Relaxed structures from a DFT study of interstitial F in amorphous In-Ga-Zn oxide (In:Ga:Zn = 3:1:1)

They can include metastable forms and reference structures, such as a clean host or a free molecule. Learned potentials proposed many of the starting structures, and made any amorphous part.

A periodic cell (FGa14In42O98Zn14, charge -1), relaxed in r2SCAN:
169
Lattice="12.9138 0 0 0 12.9138 0 0 0 12.9138" pbc="T T T"
In 5.008 7.324 0.06
In 4.838 10.666 0.102
O 3.785 12.494 0.226
Ga 9.39 1.449 0.447
O 11.291 1.741 0.374
O 4.111 2.427 0.383
Ga 5.24 0.773 0.57
O 1.128 5.89 0.618
O 8.725 9.714 0.564
O 11.65 8.357 0.658
In 2.054 2.405 0.761
O 11.274 4.947 1.048
Zn 2.345 9.149 0.973
In 0.09 12.633 0.969
O 8.554 6.09 1.105
O 1.033 10.717 1.088
O 5.973 5.221 1.183
Ga 2.813 5.822 1.302
O 6.285 11.939 1.331
O 6.511 1.774 1.495
O 6.202 8.418 1.515
In 12.449 6.619 1.744
O 3.653 7.358 1.734
Ga 12.529 9.652 1.716
O 11.352 11.302 1.673
Ga 11.857 2.617 1.947
O 1.748 0.57 2.011
O 3.806 10.189 1.951
O 0.693 3.151 2.126
In 5.234 3.426 2.063
O 9.08 1.131 2.212
O 3.177 4.274 2.2
O 1.043 8.287 2.151
In 7.44 10.113 2.183
Ga 7.364 0.33 2.455
In 3.105 12.031 2.498
F 4.336 0.949 2.608
In 7.09 6.594 2.597
In 9.821 4.983 2.671
O 12.077 0.81 2.761
In 4.649 8.637 3.132
O 8.374 11.702 3.088
In 10.315 12.53 3.211
O 10.862 3.294 3.301
O 8.318 8.445 3.331
O 11.04 6.571 3.515
O 11.972 9.259 3.453
O 8.014 5.048 3.635
O 0.85 6.042 3.647
In 1.907 4.088 3.883
Ga 1.452 7.821 3.891
In 0.873 0.791 3.962
O 6.043 10.029 3.971
O 5.389 3.42 4.071
O 5.839 7.168 4.122
O 1.077 11.568 4.091
O 6.675 0.657 4.233
In 10.211 8.491 4.154
O 2.462 2.074 4.539
O 3.181 7.937 4.458
O 3.791 12.12 4.497
Zn 4.517 1.745 4.579
O 10.77 11.016 4.745
Ga 12.601 10.441 4.844
O 9.999 0.822 4.991
Zn 6.883 4.283 5.005
In 5.872 11.816 5.035
In 12.199 5.645 5.146
Zn 8.19 1.411 5.185
In 11.231 2.545 5.338
O 0.248 3.744 5.251
O 0.704 8.76 5.302
In 7.299 8.843 5.294
O 2.997 4.829 5.643
In 4.385 6.607 5.589
O 10.49 4.574 5.653
O 12.875 1.184 5.883
In 2.309 11.419 5.869
O 9.22 8.241 5.973
O 8.089 3.144 6.14
O 7.671 10.934 6.12
Zn 1.428 2.462 6.259
In 9.704 11.812 6.323
O 5.772 5.236 6.401
O 5.09 1.86 6.474
O 5.822 8.108 6.623
O 0.119 11.075 6.565
O 0.353 6.471 6.737
O 2.837 9.729 6.837
Ga 1.626 8.286 6.891
O 5 11.73 6.965
In 4.349 3.829 7.123
O 8.284 0.49 7.179
Ga 9.516 4.319 7.188
Zn 1.853 5.279 7.251
O 3.058 7.08 7.276
O 2.133 12.759 7.428
O 2.705 2.495 7.616
O 10.681 2.746 7.639
Zn 6.793 6.617 7.62
In 4.7 9.63 7.622
In 6.958 2.161 7.653
O 10.844 12.903 7.738
In 0.047 0.06 7.782
O 10.344 10.346 7.831
In 3.965 0.634 7.903
Zn 9.443 8.682 7.906
O 8.22 5.328 7.978
Zn 12.303 9.927 8.016
In 7.016 11.84 8.062
O 0.651 8.55 8.44
Ga 9.74 1.286 8.502
O 10.828 5.146 8.558
O 3.258 4.839 8.718
O 5.889 0.59 8.842
O 5.682 3.367 8.778
O 0.562 4.514 8.787
In 12.528 6.593 8.757
O 6.3 10.102 8.794
Ga 11.861 3.564 8.986
Ga 3.736 6.679 9.044
O 8.02 7.87 8.957
O 8.399 2.363 9.2
O 10.892 7.85 9.157
O 0.13 1.869 9.285
O 5.592 6.489 9.289
O 12.57 11.471 9.335
O 4.158 8.652 9.441
In 2.032 3.015 9.53
In 9.327 6.33 9.603
In 10.419 11.588 9.628
O 8.356 11.889 9.682
Zn 6.512 4.835 9.765
O 3.446 1.388 10.098
In 6.337 8.55 10.124
O 10.438 0.785 10.221
O 2.272 7.018 10.157
In 5.513 1.954 10.408
In 2.446 9.109 10.54
Zn 9.225 3.139 10.727
O 11.242 3.483 10.812
O 8.226 4.914 10.759
O 2.213 11.287 10.801
O 12.495 6.263 10.976
Ga 0.388 11.102 10.998
O 10.432 10.038 11.09
In 12.115 1.434 11.257
In 11.576 8.248 11.307
O 0.484 9.286 11.317
O 5.861 3.778 11.448
Zn 2.742 0.12 11.463
In 1.522 5.702 11.498
In 7.417 11.975 11.49
O 2.126 3.689 11.554
O 9.977 6.855 11.629
O 6.298 10.242 11.651
O 6.046 0.567 11.805
O 6.748 7.315 11.821
Zn 4.07 3.994 12.008
Zn 11.164 5.135 12.025
O 12.13 12.142 12.002
O 1.1 1.085 12.303
O 3.629 8.98 12.37
O 3.621 5.8 12.476
O 8.745 2.968 12.614
O 9.008 12.677 12.645
In 7.458 4.633 12.704
In 8.572 7.811 12.805
In 10.261 11.021 12.869

A periodic cell (FGa14In42O98Zn14, charge -1), relaxed in HSE06:
169
Lattice="12.9138 0 0 0 12.9138 0 0 0 12.9138" pbc="T T T"
In 4.988 7.369 0.054
In 4.851 10.688 0.115
O 3.802 12.509 0.221
Ga 9.391 1.429 0.436
O 11.281 1.746 0.368
O 4.091 2.435 0.413
Ga 5.248 0.784 0.555
O 1.149 5.908 0.611
O 8.731 9.668 0.562
O 11.664 8.345 0.656
In 2.053 2.349 0.778
O 11.269 5.001 1.032
Zn 2.345 9.154 1.02
In 0.1 12.587 0.969
O 8.53 6.075 1.087
O 1.005 10.681 1.102
O 5.992 5.171 1.2
Ga 2.827 5.831 1.311
O 6.285 11.929 1.337
O 6.492 1.761 1.511
O 6.201 8.407 1.523
In 12.467 6.618 1.73
O 3.627 7.399 1.721
Ga 12.499 9.636 1.741
O 11.337 11.295 1.661
O 1.745 0.523 2.019
Ga 11.873 2.572 1.95
O 3.821 10.205 1.962
O 0.704 3.13 2.104
In 5.224 3.417 2.079
O 9.072 1.105 2.193
O 3.193 4.31 2.241
O 1.011 8.282 2.19
In 7.456 10.086 2.179
Ga 7.36 0.305 2.452
In 3.142 12.04 2.522
F 4.325 0.953 2.643
In 9.834 4.974 2.641
In 7.083 6.571 2.593
O 12.088 0.786 2.749
In 4.658 8.632 3.135
O 8.389 11.677 3.056
In 10.31 12.534 3.213
O 10.876 3.294 3.274
O 8.307 8.424 3.346
O 11.057 6.536 3.516
O 11.907 9.278 3.482
O 8.053 5.069 3.638
O 0.858 6.028 3.654
In 1.914 4.084 3.887
Ga 1.455 7.803 3.909
In 0.866 0.769 3.966
O 6.056 10.019 3.975
O 5.42 3.409 4.07
O 5.799 7.122 4.082
In 10.199 8.395 4.144
O 1.074 11.567 4.119
O 6.69 0.619 4.234
O 2.45 2.061 4.526
O 3.187 7.938 4.455
O 3.793 12.079 4.511
Zn 4.511 1.775 4.6
O 10.816 11.123 4.764
Ga 12.591 10.45 4.858
O 9.989 0.859 4.974
Zn 6.898 4.299 5.006
In 5.869 11.804 5.035
In 12.212 5.607 5.135
Zn 8.179 1.416 5.196
O 0.253 3.72 5.223
In 11.232 2.541 5.327
O 0.707 8.759 5.302
In 7.322 8.88 5.303
O 3.003 4.824 5.643
In 4.382 6.604 5.578
O 10.512 4.547 5.668
O 12.871 1.179 5.877
In 2.305 11.412 5.878
O 9.228 8.26 5.966
O 7.683 10.949 6.117
Zn 1.438 2.44 6.249
O 8.078 3.147 6.157
In 9.707 11.825 6.331
O 5.761 5.245 6.4
O 5.084 1.878 6.49
O 5.834 8.122 6.589
O 0.135 11.062 6.581
O 0.327 6.441 6.724
Ga 1.63 8.304 6.89
O 2.843 9.741 6.852
O 5.014 11.735 6.963
In 4.35 3.847 7.141
O 8.28 0.494 7.183
Ga 9.526 4.312 7.198
Zn 1.855 5.294 7.244
O 3.057 7.095 7.265
O 2.135 12.786 7.401
O 2.704 2.514 7.621
Zn 6.787 6.618 7.618
In 4.712 9.63 7.606
In 6.961 2.169 7.666
O 10.687 2.748 7.656
O 10.845 12.91 7.732
In 0.042 0.048 7.771
O 10.335 10.359 7.838
In 3.963 0.649 7.893
Zn 9.445 8.684 7.913
O 8.24 5.346 7.965
Zn 12.299 9.925 8.027
In 7.013 11.852 8.057
O 0.621 8.512 8.412
Ga 9.748 1.289 8.506
O 10.817 5.138 8.581
O 3.252 4.862 8.707
In 12.496 6.581 8.732
O 5.88 0.599 8.834
O 5.687 3.374 8.78
O 0.551 4.512 8.783
O 6.319 10.099 8.759
Ga 11.861 3.559 9.001
Ga 3.735 6.7 9.036
O 8.016 7.874 8.969
O 8.406 2.362 9.198
O 10.879 7.839 9.154
O 0.132 1.87 9.303
O 5.584 6.506 9.278
O 12.562 11.481 9.329
O 4.163 8.684 9.432
In 2.02 3.027 9.523
In 9.311 6.331 9.602
In 10.414 11.591 9.626
O 8.353 11.892 9.671
Zn 6.479 4.851 9.795
O 3.442 1.395 10.087
In 6.336 8.579 10.111
O 10.45 0.772 10.215
O 2.33 7.045 10.207
In 5.491 1.959 10.393
In 2.477 9.129 10.572
Zn 9.216 3.157 10.725
O 11.235 3.477 10.818
O 8.203 4.93 10.78
O 2.2 11.287 10.8
O 12.512 6.276 10.96
Ga 0.375 11.094 10.985
O 10.468 10.056 11.093
In 12.114 1.423 11.262
In 11.582 8.249 11.299
O 0.486 9.281 11.275
O 5.841 3.762 11.45
Zn 2.737 0.117 11.45
O 2.134 3.719 11.52
In 1.532 5.72 11.496
In 7.41 12.004 11.463
O 9.976 6.872 11.611
O 6.281 10.293 11.634
O 6.058 0.597 11.795
O 6.714 7.376 11.814
Zn 4.057 4 12.031
Zn 11.178 5.151 12.007
O 12.148 12.145 12.006
O 1.101 1.084 12.31
O 3.638 9.017 12.388
O 3.648 5.811 12.504
O 8.724 2.938 12.606
O 9.005 12.658 12.626
In 7.444 4.584 12.716
In 8.554 7.778 12.786
In 10.24 11.003 12.874
